Relaxed structures from a DFT study of these cases:
- H2 adsorbed on a full inhibitor layer of butanoic acid (bound by nPrCOOH + NH2* → C4H7O2* + NH3; 4.3 per nm²) on amorphous Si3N4 with 4.3 NH2 and 4.3 NH per nm²
- the reaction C4H7O2* + H2 → nPrCOOH + H* at a full inhibitor layer of butanoic acid (bound by nPrCOOH + NH2* → C4H7O2* + NH3; 4.3 per nm²) on amorphous Si3N4 with 4.3 NH2 and 4.3 NH per nm²

They can include metastable forms and reference structures, such as a clean host or a free molecule. Learned potentials proposed many of the starting structures, and made any amorphous part.

A slab (C20H53N41O10Si31), relaxed in r2SCAN+rVV10 with the first 39 atoms held:
155
Lattice="10.7284 0 0 0.5929 10.8538 0 0 0 30" pbc="T T F"
H 2.188 4.547 6
H 5.754 2.33 6.18
H 10.494 4.261 6.169
H 3.997 7.335 6.398
H 6.981 8.052 6.417
H 3.483 2.948 6.589
H 6.258 10.457 6.727
H 5.228 4.859 6.786
Si 1.007 4.577 6.898
H 1.956 8.568 7.009
H 10.335 1.802 7.178
N 3.734 6.919 7.282
Si 5.192 1.868 7.478
N 3.711 2.662 7.536
N 8.811 6.255 7.483
H 2.967 10.382 7.474
N 5.474 0.144 7.553
H 8.732 0.884 7.606
H 11.187 8.916 7.608
N 0.959 6.191 7.706
Si 7.428 7.49 7.714
N 8.138 0.096 7.828
Si 4.791 5.75 7.882
Si 2.231 7.385 7.867
N 10.335 8.554 8.019
N 1.193 3.546 8.275
Si 10.277 6.88 8.401
N 3.258 10.443 8.433
Si 10.619 2.415 8.501
N 6.178 6.616 8.522
Si 6.697 0.455 8.707
N 6.376 2.136 8.839
Si 2.889 3.427 8.774
Si 9.291 9.658 8.783
Si 8.696 4.95 8.914
N 7.897 8.588 8.904
N 9.094 3.269 8.985
N 3.942 4.813 9.137
N 2.371 7.853 9.543
Si 2.271 0.8 9.611
N 0.549 1.141 9.554
Si 3.48 9.262 9.637
Si 7.494 3.035 9.832
N 9.804 5.955 9.789
N 7.269 4.74 9.882
N 3.088 2.268 9.994
N 4.978 8.646 10.03
Si 6.637 8.919 10.035
Si 6.414 6.197 10.216
N 7.104 10.533 10.337
N 9.644 10.543 10.304
Si 3.915 5.096 10.828
N 3.425 10.568 10.805
Si 10.535 0.257 10.882
Si 1.954 7.075 11.112
N 7.029 7.587 11.085
N 4.997 6.292 11.229
N 2.283 5.339 11.283
N 7.778 2.474 11.465
Si 10.013 5.758 11.459
Si 8.426 10.341 11.501
Si 3.665 2.461 11.614
N 4.647 3.809 11.641
Si 4.701 7.94 11.639
N 0.967 9.674 11.594
N 11.099 7.06 11.757
N 10.481 4.105 11.851
N 3.032 7.998 12.145
N 4.751 1.27 12.183
N 10.5 1.356 12.249
Si 9.426 2.74 12.266
Si 1.425 4.235 12.34
N 8.952 8.871 12.329
Si 4.389 10.708 12.252
Si 10.628 8.583 12.433
Si 6.446 1.745 12.51
N 8.688 6.012 12.495
Si 7.937 7.512 12.497
N 2.218 2.707 12.556
H 4.918 4.123 12.569
N 5.278 9.277 12.615
Si 2.136 9.365 12.838
N 7.374 0.381 12.886
Si 1.286 1.387 13.182
N 2.949 10.836 13.3
H 8.764 5.52 13.394
H 5.522 9.137 13.588
H 7.883 10.696 13.736
O 6.277 2.833 13.783
O 9.047 2.772 13.887
O 1.228 4.901 13.868
O 7.014 7.519 13.909
N 0.849 8.844 13.867
O 3.363 5.388 14.356
O 0.854 1.708 14.746
C 2.198 5.333 14.683
H 0.883 8.21 14.65
C 5.708 2.462 14.958
C 8.984 3.504 14.987
O 8.868 4.713 14.993
C 7.635 7.515 15.114
O 5.329 1.331 15.162
O 8.813 7.757 15.235
H 9.422 0.732 15.485
H 3.324 7.864 15.527
H 4.848 4.255 15.609
H 7.732 1.092 15.752
C 1.762 1.751 15.769
H 6.575 4.176 15.814
C 5.659 3.592 15.937
H 0.748 6.333 15.873
H 5.695 7.05 15.871
H 2.765 10.588 15.887
O 2.441 2.724 15.963
C 1.64 5.714 16.027
H 7.068 9.96 16.025
C 8.731 1.219 16.175
C 9.06 2.703 16.263
C 6.71 7.189 16.251
H 5.373 9.619 16.348
H 1.266 4.777 16.451
C 1.782 0.491 16.578
H 10.086 2.84 16.631
C 2.955 7.807 16.556
H 2.054 8.422 16.628
H 7.056 6.232 16.65
H 0.747 0.192 16.771
C 6.37 9.629 16.797
H 3.572 5.774 16.926
C 2.655 6.368 16.947
H 8.423 3.211 16.993
H 3.71 8.25 17.208
C 6.761 8.263 17.337
C 5.459 3.14 17.379
C 8.78 0.555 17.545
H 4.42 2.837 17.508
H 9.221 10.332 17.463
H 3.634 0.862 17.566
H 6.067 2.248 17.563
H 6.371 10.395 17.573
H 7.773 8.299 17.75
C 2.618 0.572 17.844
H 9.743 0.723 18.034
H 2.28 6.337 17.973
H 8.008 0.955 18.209
H 5.232 5.133 18.222
H 6.096 7.964 18.152
H 6.875 4.504 18.311
H 3.28 10.422 18.273
C 5.82 4.226 18.384
H 1.994 2.549 18.483
C 2.059 1.536 18.883
H 1.059 1.233 19.205
H 5.636 3.891 19.407
H 2.693 1.569 19.77

A slab (C20H55N41O10Si31), relaxed in r2SCAN+rVV10 with the first 39 atoms held:
157
Lattice="10.7284 0 0 0.5929 10.8538 0 0 0 30" pbc="T T F"
H 2.188 4.547 6
H 5.754 2.33 6.18
H 10.494 4.261 6.169
H 3.997 7.335 6.398
H 6.981 8.052 6.417
H 3.483 2.948 6.589
H 6.258 10.457 6.727
H 5.228 4.859 6.786
Si 1.007 4.577 6.898
H 1.956 8.568 7.009
H 10.335 1.802 7.178
N 3.734 6.919 7.282
Si 5.192 1.868 7.478
N 3.711 2.662 7.536
N 8.811 6.255 7.483
H 2.967 10.382 7.474
N 5.474 0.144 7.553
H 8.732 0.884 7.606
H 11.187 8.916 7.608
N 0.959 6.191 7.706
Si 7.428 7.49 7.714
N 8.138 0.096 7.828
Si 4.791 5.75 7.882
Si 2.231 7.385 7.867
N 10.335 8.554 8.019
N 1.193 3.546 8.275
Si 10.277 6.88 8.401
N 3.258 10.443 8.433
Si 10.619 2.415 8.501
N 6.178 6.616 8.522
Si 6.697 0.455 8.707
N 6.376 2.136 8.839
Si 2.889 3.427 8.774
Si 9.291 9.658 8.783
Si 8.696 4.95 8.914
N 7.897 8.588 8.904
N 9.094 3.269 8.985
N 3.942 4.813 9.137
N 2.371 7.853 9.543
Si 2.272 0.799 9.611
N 0.551 1.141 9.553
Si 3.483 9.262 9.636
Si 7.493 3.035 9.827
N 9.8 5.957 9.792
N 7.269 4.74 9.881
N 3.094 2.265 9.992
N 4.98 8.643 10.031
Si 6.64 8.917 10.041
Si 6.415 6.196 10.218
N 7.104 10.533 10.339
N 9.644 10.542 10.303
Si 3.915 5.097 10.827
N 3.427 10.567 10.807
Si 10.533 0.258 10.88
Si 1.95 7.075 11.109
N 7.037 7.583 11.092
N 4.998 6.293 11.231
N 2.281 5.341 11.269
N 7.779 2.469 11.452
Si 10.007 5.761 11.463
Si 8.427 10.346 11.504
Si 3.666 2.46 11.614
N 4.648 3.808 11.635
Si 4.692 7.939 11.638
N 0.967 9.678 11.596
N 11.095 7.061 11.76
N 10.483 4.112 11.86
N 3.026 7.998 12.145
N 4.749 1.271 12.201
N 10.495 1.36 12.244
Si 9.421 2.745 12.258
Si 1.43 4.238 12.331
N 8.955 8.877 12.331
Si 4.385 10.709 12.256
Si 10.629 8.585 12.434
Si 6.449 1.752 12.507
N 2.213 2.706 12.542
N 8.679 6.004 12.51
Si 7.943 7.515 12.507
H 4.917 4.122 12.564
N 5.272 9.274 12.615
Si 2.134 9.367 12.841
N 7.372 0.387 12.887
Si 1.281 1.393 13.175
N 2.944 10.841 13.305
H 8.839 5.562 13.422
H 5.537 9.129 13.58
H 7.886 10.723 13.75
O 6.27 2.868 13.754
O 8.987 2.79 13.855
O 1.288 4.914 13.861
N 0.849 8.841 13.869
O 7.061 7.602 13.952
O 3.454 5.363 14.244
C 2.303 5.331 14.626
H 0.883 8.187 14.635
O 0.836 1.722 14.739
C 5.833 2.496 14.977
C 9.095 3.465 14.995
O 9.177 4.672 15.055
C 7.768 7.616 15.108
O 8.978 7.607 15.121
O 5.598 1.341 15.256
H 3.429 7.893 15.313
H 4.923 4.3 15.522
C 1.772 1.77 15.736
O 2.56 2.675 15.824
H 6.643 4.263 15.785
H 6.047 9.659 15.843
H 9.457 1.599 15.937
C 5.731 3.667 15.909
H 0.896 6.296 15.888
C 1.824 5.724 15.995
H 2.433 10.578 16.007
H 8.531 10.057 16.09
C 9.016 2.562 16.196
H 5.966 7.18 16.151
C 6.901 7.718 16.325
H 7.951 2.359 16.359
C 3.103 7.874 16.358
H 2.182 8.456 16.441
H 1.524 4.783 16.467
C 1.684 0.593 16.656
C 6.61 9.194 16.658
H 3.801 5.878 16.778
C 2.869 6.445 16.826
H 0.648 0.506 17.004
H 3.865 8.378 16.956
C 7.86 10.011 16.952
H 6.992 0.179 17.214
H 7.438 7.252 17.153
H 10.71 3.213 17.343
H 3.677 0.809 17.391
C 5.502 3.284 17.365
H 10.146 7.504 17.45
H 4.448 3.036 17.502
C 9.622 3.156 17.458
H 5.95 9.211 17.529
H 6.057 2.367 17.59
H 9.279 4.188 17.57
C 2.68 0.627 17.804
H 8.427 9.577 17.779
H 2.552 6.447 17.873
H 5.377 5.313 18.143
H 10.469 7.498 18.121
H 6.991 4.612 18.216
C 5.926 4.386 18.326
H 3.297 10.491 18.269
H 2.3 2.673 18.419
H 9.581 1.296 18.583
C 9.267 2.338 18.692
C 2.344 1.675 18.858
H 8.187 2.336 18.859
H 1.375 1.468 19.32
H 5.75 4.097 19.364
H 9.744 2.738 19.588
H 3.094 1.693 19.651

A slab (C20H55N41O10Si31), relaxed in r2SCAN+rVV10 with the first 39 atoms held:
157
Lattice="10.7284 0 0 0.5929 10.8538 0 0 0 30" pbc="T T F"
H 2.188 4.547 6
H 5.754 2.33 6.18
H 10.494 4.261 6.169
H 3.997 7.335 6.398
H 6.981 8.052 6.417
H 3.483 2.948 6.589
H 6.258 10.457 6.727
H 5.228 4.859 6.786
Si 1.007 4.577 6.898
H 1.956 8.568 7.009
H 10.335 1.802 7.178
N 3.734 6.919 7.282
Si 5.192 1.868 7.478
N 3.711 2.662 7.536
N 8.811 6.255 7.483
H 2.967 10.382 7.474
N 5.474 0.144 7.553
H 8.732 0.884 7.606
H 11.187 8.916 7.608
N 0.959 6.191 7.706
Si 7.428 7.49 7.714
N 8.138 0.096 7.828
Si 4.791 5.75 7.882
Si 2.231 7.385 7.867
N 10.335 8.554 8.019
N 1.193 3.546 8.275
Si 10.277 6.88 8.401
N 3.258 10.443 8.433
Si 10.619 2.415 8.501
N 6.178 6.616 8.522
Si 6.697 0.455 8.707
N 6.376 2.136 8.839
Si 2.889 3.427 8.774
Si 9.291 9.658 8.783
Si 8.696 4.95 8.914
N 7.897 8.588 8.904
N 9.094 3.269 8.985
N 3.942 4.813 9.137
N 2.371 7.853 9.543
Si 2.269 0.799 9.612
N 0.548 1.144 9.557
Si 3.479 9.262 9.637
Si 7.493 3.035 9.838
N 9.805 5.951 9.789
N 7.27 4.742 9.883
N 3.088 2.266 9.992
N 4.977 8.647 10.03
Si 6.635 8.923 10.033
Si 6.414 6.197 10.216
N 7.105 10.533 10.334
N 9.644 10.541 10.304
Si 3.922 5.088 10.829
N 3.419 10.565 10.807
Si 10.528 0.268 10.883
Si 1.963 7.066 11.105
N 7.018 7.593 11.09
N 4.997 6.29 11.229
N 2.288 5.332 11.277
N 7.777 2.484 11.476
Si 10.013 5.76 11.461
Si 8.426 10.342 11.504
Si 3.672 2.457 11.609
N 4.659 3.802 11.634
Si 4.707 7.939 11.638
N 0.964 9.687 11.598
N 11.106 7.056 11.745
N 10.485 4.117 11.883
N 3.034 7.993 12.142
N 4.752 1.263 12.174
N 10.493 1.365 12.254
Si 9.419 2.748 12.284
Si 1.436 4.235 12.343
N 8.961 8.86 12.322
Si 4.384 10.71 12.252
Si 10.635 8.578 12.409
Si 6.45 1.725 12.519
N 2.22 2.702 12.549
N 8.687 6.025 12.495
Si 7.928 7.52 12.501
H 4.921 4.114 12.567
N 5.274 9.279 12.617
Si 2.136 9.362 12.83
N 7.38 0.368 12.887
Si 1.284 1.39 13.181
N 2.94 10.835 13.302
H 8.74 5.521 13.389
H 5.531 9.186 13.59
H 7.877 10.654 13.727
O 6.261 2.787 13.811
O 9.033 2.798 13.906
O 1.317 4.918 13.882
O 7.072 7.483 13.947
N 0.853 8.802 13.86
O 3.517 5.224 14.212
C 2.375 5.277 14.618
H 0.961 8.075 14.551
O 0.843 1.725 14.74
C 5.702 2.34 14.965
C 9.015 3.553 14.994
O 8.944 4.767 14.978
H 3.604 7.77 15.044
O 5.339 1.194 15.107
C 7.282 8.175 15.086
O 7.733 9.297 15.108
H 9.398 0.773 15.585
H 4.767 4.035 15.735
H 7.723 1.168 15.843
C 1.733 1.699 15.779
H 2.461 10.5 15.813
H 6.5 4.058 15.91
H 1.042 6.3 15.92
O 2.461 2.629 16.006
C 5.624 3.409 16.009
C 1.973 5.731 15.995
H 5.916 6.924 16.098
C 3.315 7.87 16.095
H 2.408 8.476 16.144
C 8.723 1.306 16.258
C 9.087 2.784 16.288
C 6.871 7.415 16.312
H 7.593 6.596 16.431
H 10.143 8.511 16.376
H 1.718 4.812 16.531
C 1.657 0.422 16.555
H 10.12 2.911 16.639
H 4.102 8.421 16.613
H 3.98 5.91 16.704
C 3.064 6.504 16.718
H 0.611 0.263 16.838
H 10.312 8.058 16.943
H 8.472 3.33 17.01
H 6.203 9.191 17.308
H 3.622 0.488 17.386
C 5.472 2.845 17.413
H 4.493 2.375 17.489
C 6.804 8.307 17.543
H 6.208 2.051 17.564
H 9.116 10.497 17.628
C 2.6 0.326 17.742
C 8.764 0.705 17.657
H 2.779 6.622 17.768
H 7.805 8.687 17.757
H 9.748 0.821 18.118
H 3.155 10.154 18.119
H 8.044 1.193 18.32
H 6.596 4.41 18.414
H 4.856 4.68 18.395
H 2.316 2.326 18.534
C 5.626 3.911 18.487
H 5.238 7.211 18.574
C 6.243 7.597 18.765
C 2.268 1.291 18.873
H 6.867 6.75 19.056
H 1.263 1.107 19.262
H 5.545 3.481 19.487
H 6.182 8.276 19.618
H 2.969 1.177 19.703

A slab (C20H53N41O10Si31), relaxed in r2SCAN+rVV10 with the first 39 atoms held:
155
Lattice="10.7284 0 0 0.5929 10.8538 0 0 0 30" pbc="T T F"
H 2.188 4.547 6
H 5.754 2.33 6.18
H 10.494 4.261 6.169
H 3.997 7.335 6.398
H 6.981 8.052 6.417
H 3.483 2.948 6.589
H 6.258 10.457 6.727
H 5.228 4.859 6.786
Si 1.007 4.577 6.898
H 1.956 8.568 7.009
H 10.335 1.802 7.178
N 3.734 6.919 7.282
Si 5.192 1.868 7.478
N 3.711 2.662 7.536
N 8.811 6.255 7.483
H 2.967 10.382 7.474
N 5.474 0.144 7.553
H 8.732 0.884 7.606
H 11.187 8.916 7.608
N 0.959 6.191 7.706
Si 7.428 7.49 7.714
N 8.138 0.096 7.828
Si 4.791 5.75 7.882
Si 2.231 7.385 7.867
N 10.335 8.554 8.019
N 1.193 3.546 8.275
Si 10.277 6.88 8.401
N 3.258 10.443 8.433
Si 10.619 2.415 8.501
N 6.178 6.616 8.522
Si 6.697 0.455 8.707
N 6.376 2.136 8.839
Si 2.889 3.427 8.774
Si 9.291 9.658 8.783
Si 8.696 4.95 8.914
N 7.897 8.588 8.904
N 9.094 3.269 8.985
N 3.942 4.813 9.137
N 2.371 7.853 9.543
Si 2.269 0.8 9.616
N 0.55 1.155 9.575
Si 3.468 9.264 9.641
Si 7.491 3.037 9.843
N 9.816 5.942 9.777
N 7.27 4.744 9.884
N 3.098 2.264 9.991
N 4.968 8.651 10.016
Si 6.622 8.933 10.02
Si 6.411 6.2 10.214
N 7.108 10.538 10.332
N 9.654 10.552 10.297
Si 3.924 5.076 10.831
N 3.409 10.567 10.816
Si 10.534 0.27 10.903
Si 1.968 7.056 11.102
N 6.979 7.617 11.094
N 4.996 6.28 11.224
N 2.288 5.318 11.274
Si 10.02 5.746 11.446
N 7.764 2.492 11.495
Si 8.439 10.329 11.484
Si 3.668 2.447 11.614
N 4.66 3.79 11.647
Si 4.724 7.935 11.629
N 0.961 9.679 11.608
N 11.109 7.042 11.735
N 10.478 4.103 11.868
N 3.043 7.984 12.131
N 4.741 1.249 12.193
N 10.482 1.354 12.295
Si 9.414 2.742 12.31
Si 1.428 4.222 12.334
N 8.969 8.855 12.294
Si 4.366 10.699 12.271
N 8.682 6.035 12.433
Si 10.638 8.557 12.411
Si 6.446 1.705 12.521
N 2.212 2.691 12.544
Si 7.933 7.525 12.475
H 4.905 4.107 12.584
N 5.262 9.277 12.618
Si 2.139 9.338 12.833
N 7.407 0.359 12.871
Si 1.291 1.388 13.227
H 8.43 5.394 13.186
N 2.922 10.816 13.328
H 5.559 9.147 13.576
H 7.888 10.681 13.722
O 6.225 2.665 13.882
O 1.297 4.883 13.887
O 7.031 7.561 13.893
N 0.865 8.752 13.85
O 9.108 2.889 13.954
O 3.496 5.203 14.209
H 0.934 8.028 14.55
C 2.365 5.164 14.647
O 7.984 4.702 14.661
O 0.966 1.869 14.767
C 8.732 3.774 14.881
C 5.736 2.088 15.007
O 5.662 0.885 15.138
C 7.652 7.566 15.097
O 8.849 7.688 15.208
H 3.299 7.752 15.397
H 0.867 10.265 15.411
H 4.412 3.582 15.564
H 9.744 0.518 15.795
C 0.944 1.311 16.008
C 5.285 3.098 16.015
H 5.746 7.888 15.958
H 10.388 3.393 16.108
H 6.041 3.889 16.062
C 2.004 5.362 16.093
C 10.722 0.169 16.152
C 9.311 3.519 16.238
H 0.998 5.791 16.152
H 6.452 6.313 16.221
C 6.679 7.386 16.223
C 3.016 7.651 16.449
H 1.927 4.343 16.502
H 8.939 2.552 16.598
H 2.025 8.093 16.58
H 4.012 5.759 16.73
H 9.353 5.582 16.79
O 1.616 1.792 16.883
C 3.017 6.188 16.873
H 8.04 9.731 16.869
H 3.715 8.244 17.043
C 9.021 4.636 17.227
H 4.278 1.672 17.251
C 4.965 2.509 17.379
H 7.94 4.738 17.36
H 6.381 9.864 17.445
H 6.768 1.327 17.544
H 10.684 9.484 17.481
C 7.205 7.857 17.569
C 7.34 9.373 17.628
C 11.231 10.43 17.551
H 8.172 7.387 17.761
H 2.785 6.109 17.938
H 1.512 10.19 17.894
H 4.423 3.259 17.963
C 6.214 2.065 18.128
H 8.94 0.731 18.25
H 6.879 2.911 18.326
H 6.522 7.511 18.35
H 10.771 4.257 18.452
C 9.959 0.49 18.563
C 9.693 4.397 18.57
H 7.709 9.703 18.601
H 10.514 1.422 18.674
H 5.967 1.606 19.087
H 9.301 3.5 19.055
H 9.534 5.239 19.246
H 9.897 0.015 19.544

A slab (C20H53N41O10Si31), relaxed in r2SCAN+rVV10 with the first 39 atoms held:
155
Lattice="10.7284 0 0 0.5929 10.8538 0 0 0 30" pbc="T T F"
H 2.188 4.547 6
H 5.754 2.33 6.18
H 10.494 4.261 6.169
H 3.997 7.335 6.398
H 6.981 8.052 6.417
H 3.483 2.948 6.589
H 6.258 10.457 6.727
H 5.228 4.859 6.786
Si 1.007 4.577 6.898
H 1.956 8.568 7.009
H 10.335 1.802 7.178
N 3.734 6.919 7.282
Si 5.192 1.868 7.478
N 3.711 2.662 7.536
N 8.811 6.255 7.483
H 2.967 10.382 7.474
N 5.474 0.144 7.553
H 8.732 0.884 7.606
H 11.187 8.916 7.608
N 0.959 6.191 7.706
Si 7.428 7.49 7.714
N 8.138 0.096 7.828
Si 4.791 5.75 7.882
Si 2.231 7.385 7.867
N 10.335 8.554 8.019
N 1.193 3.546 8.275
Si 10.277 6.88 8.401
N 3.258 10.443 8.433
Si 10.619 2.415 8.501
N 6.178 6.616 8.522
Si 6.697 0.455 8.707
N 6.376 2.136 8.839
Si 2.889 3.427 8.774
Si 9.291 9.658 8.783
Si 8.696 4.95 8.914
N 7.897 8.588 8.904
N 9.094 3.269 8.985
N 3.942 4.813 9.137
N 2.371 7.853 9.543
Si 2.273 0.799 9.612
N 0.552 1.142 9.552
Si 3.481 9.262 9.637
Si 7.491 3.036 9.829
N 9.803 5.954 9.791
N 7.268 4.742 9.879
N 3.094 2.265 9.992
N 4.978 8.645 10.03
Si 6.637 8.92 10.037
Si 6.414 6.197 10.218
N 7.104 10.534 10.336
N 9.645 10.547 10.298
Si 3.917 5.093 10.828
N 3.426 10.567 10.809
Si 10.534 0.26 10.876
Si 1.953 7.074 11.11
N 7.025 7.59 11.095
N 4.996 6.292 11.23
N 2.283 5.339 11.272
N 7.774 2.477 11.459
Si 10.009 5.761 11.462
Si 8.428 10.345 11.496
Si 3.668 2.459 11.613
N 4.653 3.805 11.637
Si 4.698 7.94 11.638
N 0.967 9.679 11.593
N 11.097 7.06 11.761
N 10.486 4.117 11.877
N 3.029 7.998 12.145
N 4.749 1.269 12.198
N 10.494 1.363 12.238
Si 9.42 2.746 12.261
Si 1.435 4.241 12.34
N 8.957 8.875 12.314
Si 4.384 10.708 12.261
Si 10.629 8.586 12.43
Si 6.449 1.747 12.51
N 2.215 2.706 12.545
N 8.67 6.002 12.491
Si 7.945 7.517 12.5
H 4.896 4.122 12.573
N 5.271 9.274 12.62
Si 2.134 9.368 12.839
N 7.379 0.383 12.88
Si 1.278 1.394 13.171
N 2.94 10.843 13.308
H 8.81 5.551 13.403
H 5.547 9.134 13.583
H 7.878 10.715 13.739
O 6.26 2.825 13.794
O 8.992 2.782 13.861
O 1.324 4.922 13.877
N 0.847 8.844 13.866
O 7.093 7.604 13.964
O 3.522 5.263 14.182
C 2.383 5.3 14.601
H 0.872 8.18 14.623
O 0.808 1.727 14.727
C 5.817 2.375 14.988
C 9.041 3.485 14.986
O 9.064 4.695 15.027
O 9.059 7.604 15.049
C 7.85 7.604 15.09
H 3.564 7.858 15.059
O 5.612 1.199 15.201
H 4.771 4.052 15.662
C 1.701 1.717 15.759
O 2.539 2.572 15.886
H 6.494 4.16 15.898
H 1.046 6.288 15.93
H 6.172 9.625 15.936
H 9.489 1.664 15.974
C 5.643 3.475 15.991
C 1.994 5.742 15.985
H 2.108 10.526 16.009
C 3.286 7.916 16.116
H 8.653 10.028 16.065
C 8.991 2.606 16.206
H 6.102 7.142 16.209
H 2.365 8.498 16.195
C 7.043 7.678 16.348
H 7.937 2.345 16.355
H 1.767 4.813 16.519
H 4.018 5.962 16.631
H 4.066 8.47 16.64
C 1.491 0.546 16.668
C 3.085 6.525 16.698
C 6.769 9.147 16.719
H 0.46 0.589 17.04
C 8.033 9.96 16.962
H 7.624 7.198 17.138
H 7.179 0.121 17.264
H 10.625 3.396 17.349
H 3.507 0.505 17.371
C 5.47 2.959 17.411
H 4.507 2.454 17.478
C 9.543 3.265 17.461
H 9.127 4.272 17.548
H 6.226 2.195 17.615
H 6.149 9.151 17.62
H 8.647 9.509 17.746
C 2.501 0.437 17.798
H 2.832 6.598 17.76
H 3.009 10.293 18.24
H 4.767 4.797 18.332
H 6.518 4.594 18.384
H 2.372 2.499 18.465
C 5.565 4.062 18.455
H 9.6 1.427 18.624
C 9.238 2.454 18.713
C 2.311 1.492 18.882
H 8.161 2.404 18.892
H 1.335 1.384 19.363
H 5.485 3.656 19.466
H 9.703 2.895 19.596
H 3.075 1.405 19.657

A slab (C16H47N41O8Si31), relaxed in r2SCAN+rVV10 with the first 39 atoms held:
143
Lattice="10.7284 0 0 0.5929 10.8538 0 0 0 30" pbc="T T F"
H 2.188 4.547 6
H 5.754 2.33 6.18
H 10.494 4.261 6.169
H 3.997 7.335 6.398
H 6.981 8.052 6.417
H 3.483 2.948 6.589
H 6.258 10.457 6.727
H 5.228 4.859 6.786
Si 1.007 4.577 6.898
H 1.956 8.568 7.009
H 10.335 1.802 7.178
N 3.734 6.919 7.282
Si 5.192 1.868 7.478
N 3.711 2.662 7.536
N 8.811 6.255 7.483
H 2.967 10.382 7.474
N 5.474 0.144 7.553
H 8.732 0.884 7.606
H 11.187 8.916 7.608
N 0.959 6.191 7.706
Si 7.428 7.49 7.714
N 8.138 0.096 7.828
Si 4.791 5.75 7.882
Si 2.231 7.385 7.867
N 10.335 8.554 8.019
N 1.193 3.546 8.275
Si 10.277 6.88 8.401
N 3.258 10.443 8.433
Si 10.619 2.415 8.501
N 6.178 6.616 8.522
Si 6.697 0.455 8.707
N 6.376 2.136 8.839
Si 2.889 3.427 8.774
Si 9.291 9.658 8.783
Si 8.696 4.95 8.914
N 7.897 8.588 8.904
N 9.094 3.269 8.985
N 3.942 4.813 9.137
N 2.371 7.853 9.543
N 0.553 1.139 9.544
Si 2.273 0.801 9.612
Si 3.477 9.264 9.639
Si 7.491 3.037 9.832
N 9.807 5.951 9.788
N 7.267 4.742 9.879
N 3.085 2.272 10.003
N 4.975 8.646 10.028
Si 6.632 8.923 10.032
Si 6.412 6.198 10.215
N 7.105 10.535 10.335
N 9.649 10.543 10.294
Si 3.919 5.092 10.829
N 3.427 10.571 10.81
Si 10.54 0.256 10.872
Si 1.957 7.076 11.111
N 7.017 7.594 11.087
N 4.996 6.291 11.23
N 2.287 5.338 11.282
N 7.775 2.483 11.469
Si 10.014 5.757 11.459
Si 8.435 10.334 11.488
Si 3.667 2.46 11.625
N 4.659 3.804 11.637
Si 4.7 7.942 11.638
N 0.97 9.671 11.586
N 11.101 7.053 11.76
N 10.489 4.114 11.876
N 3.03 8 12.147
N 4.751 1.269 12.206
N 10.5 1.358 12.223
Si 9.432 2.733 12.261
Si 1.436 4.239 12.344
N 8.958 8.863 12.305
Si 4.378 10.709 12.266
Si 10.63 8.581 12.422
Si 6.459 1.728 12.509
N 8.671 6.005 12.471
Si 7.94 7.512 12.486
N 2.227 2.716 12.581
H 4.932 4.123 12.563
N 5.273 9.278 12.618
Si 2.131 9.371 12.843
N 7.398 0.372 12.874
Si 1.271 1.397 13.223
N 2.938 10.838 13.315
H 8.695 5.495 13.36
H 5.541 9.141 13.584
H 7.897 10.697 13.728
O 6.287 2.773 13.824
O 9.095 2.771 13.894
O 1.294 4.921 13.894
O 7.059 7.56 13.927
N 0.836 8.848 13.858
O 3.473 5.364 14.199
H 0.835 1.74 14.59
C 2.334 5.347 14.616
H 0.851 8.226 14.65
C 5.763 2.301 14.979
C 8.928 3.516 14.977
O 8.642 4.694 14.966
C 7.744 7.563 15.095
O 8.945 7.685 15.141
O 5.601 1.119 15.184
H 3.437 7.971 15.211
H 4.809 4.124 15.366
C 5.416 3.408 15.93
C 1.929 5.741 16.013
H 0.968 6.265 15.965
H 9.996 2.091 16.11
H 5.866 7.787 16.052
C 9.109 2.719 16.239
H 6.346 3.946 16.154
H 8.271 2.012 16.298
C 6.848 7.37 16.282
C 3.136 7.963 16.263
H 6.71 6.285 16.359
H 2.201 8.52 16.354
H 1.713 4.793 16.524
H 3.945 6.014 16.688
H 8.194 9.795 16.729
C 2.986 6.535 16.77
H 3.891 8.509 16.832
H 3.924 2.235 16.92
C 4.715 2.937 17.197
H 6.536 9.915 17.316
H 10.004 4.302 17.368
C 9.203 3.568 17.494
C 7.513 9.469 17.518
H 8.286 4.153 17.609
C 7.423 7.949 17.567
H 6.19 1.447 17.744
H 4.224 3.796 17.663
H 8.412 7.516 17.739
H 2.72 6.545 17.831
C 5.66 2.286 18.198
H 6.787 7.64 18.402
H 7.88 9.876 18.463
H 10.394 2.171 18.648
H 6.401 3.006 18.554
C 9.453 2.719 18.732
H 8.657 1.983 18.872
H 5.122 1.906 19.068
H 9.502 3.332 19.633
